Relaxed structures from a DFT study of interstitial Cl in amorphous In-Ga-Zn oxide (In:Ga:Zn = 1:3:6)

They can include metastable forms and reference structures, such as a clean host or a free molecule. Learned potentials proposed many of the starting structures, and made any amorphous part.

A periodic cell (ClGa21In7O84Zn42, charge -1), relaxed in r2SCAN:
155
Lattice="12.533 0 0 0 12.533 0 0 0 12.533" pbc="T T T"
O 1.642 5.42 0.124
Zn 12.195 8.72 0.053
Zn 10.758 2.598 0.199
Ga 12.35 5.578 0.166
Ga 5.736 9.794 0.165
Zn 8.188 0.615 0.386
Zn 9.799 10.358 0.384
Zn 2.744 11.127 0.524
In 8.26 4.477 0.563
O 6.22 4.929 0.786
O 3.775 7.493 0.897
O 8.197 9.441 0.917
O 11.68 10.453 0.903
O 11.493 4.225 1.062
O 11.147 1.002 1.234
O 8.443 2.5 1.233
Cl 2.075 2.572 1.185
O 11.989 7.119 1.21
Zn 4.74 1.008 1.461
Zn 2.664 6.052 1.581
O 1.919 9.676 1.583
O 6.709 0.279 1.678
O 5.254 9.946 1.917
O 3.34 12.276 1.961
O 8.814 5.671 2.224
Zn 10.39 6.697 2.234
Zn 5.443 4.228 2.371
Zn 0.31 10.397 2.448
In 3.508 8.876 2.626
Zn 7.272 1.875 2.682
Zn 8.057 8.885 2.719
O 5.175 2.388 2.76
Zn 12.129 4.043 2.931
O 3.954 5.296 2.942
Zn 6.016 11.457 2.878
Ga 11.457 0.842 3.007
Zn 0.288 7.404 3.051
O 9.916 8.385 3.108
O 0.386 12.238 3.128
O 2.074 6.946 3.292
Ga 2.219 12.378 3.393
O 11.622 5.905 3.636
O 9.823 0.244 3.657
O 11.29 2.508 3.803
Ga 8.087 5.892 3.916
O 7.251 7.563 3.93
O 0.025 9.168 3.937
O 7.518 10.474 3.858
O 1.233 4.015 4.022
O 6.522 4.921 4.007
Zn 5.282 6.464 4.111
Ga 2.499 5.287 4.159
O 5.133 0.105 4.341
Ga 4.314 1.798 4.307
O 4.518 8.264 4.3
O 2.538 1.372 4.362
O 2.623 10.84 4.403
O 7.659 2.126 4.518
Ga 9.007 11.414 4.472
Zn 9.56 2.146 4.596
Ga 10.817 8.889 4.575
Zn 1.142 2.489 5.235
In 6.421 8.998 5.329
Zn 6.572 3.435 5.391
O 9.273 5.459 5.352
Ga 11.138 5.886 5.397
Zn 1.29 9.817 5.363
O 10.136 10.325 5.462
O 4.683 3.033 5.613
Zn 3.853 11.518 5.723
Zn 6.494 12.532 5.67
O 3.284 5.545 5.788
O 11.192 7.659 5.9
Zn 3.615 7.514 6.051
O 8.352 12.106 6.053
O 12.39 1.332 6.203
O 5.556 10.727 6.207
O 5.574 7.234 6.327
O 2.151 8.533 6.536
O 9.491 2.729 6.61
O 11.817 4.71 6.555
Ga 3.696 3.974 6.887
O 7.108 4.555 6.916
O 7.815 9.33 6.912
O 0.265 10.565 6.936
O 1.961 3.295 7.028
Ga 8.948 4.485 6.968
O 3.479 0.26 7.113
Zn 11.426 2.788 7.06
O 6.493 1.171 7.257
Zn 11.686 8.838 7.31
Ga 9.265 10.712 7.271
Ga 12.261 12.339 7.259
Ga 6.066 5.961 7.488
In 8.557 0.98 7.62
O 10.475 12.219 7.818
Zn 0.73 4.646 7.899
Zn 6.464 10.551 7.938
Zn 2.279 1.604 8.032
Ga 4.897 0.902 8.068
O 4.564 5.113 8.175
Zn 1.672 9.302 8.16
O 10.07 9.324 8.296
Zn 8.369 8.298 8.437
O 4.159 2.532 8.493
O 8.026 11.518 8.644
O 0.779 0.526 8.694
O 9.389 5.128 8.672
O 11.958 3.432 8.852
O 7.022 6.763 8.899
O 0.005 8.4 8.998
O 5.202 9.571 8.959
O 1.571 5.898 9.092
O 9.286 1.704 9.361
O 2.388 10.406 9.465
Zn 3.399 5.947 9.584
O 4.904 12.325 9.609
Zn 5.062 3.663 9.734
Ga 7.964 5.43 9.824
Ga 4.112 10.617 9.936
Zn 10.415 0.214 9.975
Zn 0.243 2.101 9.953
O 6.999 3.865 9.96
Zn 10.755 4.403 10
Zn 11.069 9.503 9.976
Zn 1.054 11.614 9.999
Ga 0.487 6.991 10.104
Zn 5.945 8.212 10.054
O 7.888 9.029 10.16
O 11.707 11.272 10.422
O 2.015 2.544 10.475
Ga 8.21 2.563 10.524
Zn 8.075 10.978 10.529
O 4.182 7.37 10.565
O 11.796 5.819 10.931
O 4.134 4.7 11.08
Ga 5.722 0.252 11.224
O 11.496 1.452 11.193
O 7.178 1.323 11.323
O 9.485 3.604 11.431
O 8.288 6.025 11.531
O 1.091 8.076 11.471
Zn 2.401 3.98 11.662
O 10.409 8.777 11.652
O 6.466 11.152 11.678
Zn 2.531 1.262 11.803
Zn 2.927 8.366 11.816
O 3.982 10.119 11.791
O 9.315 11.924 11.819
In 8.435 8.04 11.912
O 1.517 12.139 11.892
O 4.392 1.024 12.133
O 6.254 8.09 12.109
In 5.091 6.282 12.248
In 11.979 12.28 12.366

A periodic cell (ClGa21In7O84Zn42, charge -1), relaxed in HSE06:
155
Lattice="12.533 0 0 0 12.533 0 0 0 12.533" pbc="T T T"
O 1.635 5.418 0.126
Zn 12.177 8.701 0.052
Ga 5.704 9.791 0.145
Zn 10.75 2.597 0.207
Ga 12.35 5.574 0.167
Zn 8.169 0.615 0.373
Zn 9.813 10.354 0.354
Zn 2.745 11.131 0.539
In 8.245 4.484 0.557
O 6.213 4.94 0.77
O 3.779 7.482 0.884
O 8.24 9.406 0.918
O 11.693 10.453 0.893
O 11.506 4.218 1.062
O 11.134 0.982 1.229
O 8.43 2.514 1.213
Cl 2.124 2.6 1.2
O 11.986 7.107 1.215
Zn 4.737 1.016 1.468
Zn 2.658 6.053 1.579
O 1.944 9.677 1.608
O 6.707 0.279 1.679
O 5.248 9.948 1.9
O 3.337 12.287 1.971
O 8.81 5.661 2.219
Zn 10.395 6.675 2.25
Zn 5.435 4.239 2.361
Zn 0.32 10.396 2.447
In 3.532 8.85 2.601
Zn 7.274 1.878 2.674
Zn 8.076 8.881 2.725
O 5.184 2.398 2.763
Zn 12.128 4.033 2.94
O 3.952 5.301 2.94
Zn 6.027 11.45 2.873
Ga 11.452 0.83 2.998
Zn 0.283 7.399 3.064
O 9.915 8.349 3.139
O 0.392 12.246 3.108
O 2.068 6.932 3.286
Ga 2.219 12.389 3.401
O 9.835 0.224 3.668
O 11.625 5.896 3.651
O 11.291 2.489 3.795
Ga 8.088 5.895 3.912
O 7.25 7.561 3.935
O 0.017 9.168 3.937
O 7.527 10.47 3.856
O 1.239 4.014 4.022
O 6.527 4.926 3.993
Zn 5.28 6.457 4.124
Ga 2.501 5.283 4.152
O 5.146 0.113 4.343
Ga 4.327 1.799 4.306
O 4.516 8.264 4.285
O 2.553 1.382 4.359
O 2.601 10.878 4.434
O 7.672 2.14 4.505
Ga 9.009 11.406 4.482
Zn 9.57 2.128 4.609
Ga 10.819 8.881 4.586
Zn 1.153 2.489 5.236
In 6.426 8.986 5.327
Zn 6.577 3.445 5.373
O 9.27 5.461 5.354
Ga 11.132 5.885 5.406
Zn 1.283 9.828 5.368
O 10.128 10.312 5.466
O 4.692 3.03 5.614
Zn 3.865 11.527 5.723
Zn 6.495 12.523 5.682
O 3.292 5.543 5.773
O 11.202 7.654 5.904
Zn 3.602 7.516 6.033
O 8.359 12.107 6.056
O 12.397 1.339 6.222
O 5.564 10.711 6.187
O 5.57 7.231 6.315
O 2.158 8.552 6.539
O 9.486 2.726 6.623
O 11.813 4.713 6.561
Ga 3.704 3.973 6.88
O 7.108 4.566 6.903
O 7.814 9.322 6.904
O 0.252 10.571 6.944
O 1.973 3.3 7.029
Ga 8.941 4.481 6.966
O 3.497 0.263 7.121
Zn 11.421 2.795 7.073
O 6.502 1.146 7.277
Zn 11.677 8.836 7.317
Ga 9.265 10.713 7.274
Ga 12.253 12.345 7.27
Ga 6.065 5.963 7.478
In 8.56 0.967 7.628
O 10.47 12.22 7.82
Zn 0.732 4.643 7.905
Zn 6.466 10.539 7.92
Zn 2.281 1.595 8.009
Ga 4.902 0.912 8.08
O 4.563 5.118 8.161
Zn 1.657 9.316 8.161
O 10.065 9.328 8.297
Zn 8.371 8.299 8.432
O 4.166 2.537 8.494
O 8.027 11.505 8.637
O 0.779 0.531 8.696
O 9.377 5.13 8.667
O 11.959 3.437 8.863
O 7.018 6.757 8.89
O 0.005 8.397 8.999
O 5.205 9.588 8.969
O 1.569 5.908 9.094
O 9.265 1.694 9.366
O 2.389 10.425 9.455
Zn 3.401 5.948 9.576
O 4.897 12.335 9.618
Zn 5.064 3.675 9.732
Ga 7.959 5.431 9.822
Ga 4.106 10.631 9.931
Zn 10.397 0.215 10.011
Zn 0.242 2.102 9.959
O 7 3.869 9.956
Zn 10.748 4.417 9.997
Zn 5.943 8.213 10.045
Zn 11.078 9.511 9.971
Zn 1.056 11.628 10.01
Ga 0.484 6.992 10.107
O 7.884 9.017 10.157
O 11.711 11.277 10.438
O 2.006 2.547 10.501
Ga 8.204 2.567 10.523
Zn 8.046 10.966 10.522
O 4.187 7.369 10.56
O 11.798 5.823 10.934
O 4.139 4.716 11.077
Ga 5.715 0.255 11.228
O 11.498 1.449 11.206
O 7.166 1.327 11.313
O 9.47 3.612 11.428
O 8.282 6.033 11.525
O 1.086 8.076 11.468
O 10.406 8.769 11.634
Zn 2.418 3.984 11.674
O 6.448 11.152 11.68
Zn 2.532 1.27 11.824
Zn 2.925 8.358 11.802
O 3.968 10.121 11.781
O 9.294 11.915 11.801
In 8.432 8.04 11.902
O 1.517 12.148 11.906
O 4.394 1.023 12.14
O 6.249 8.097 12.104
In 5.095 6.292 12.237
In 11.993 12.283 12.372
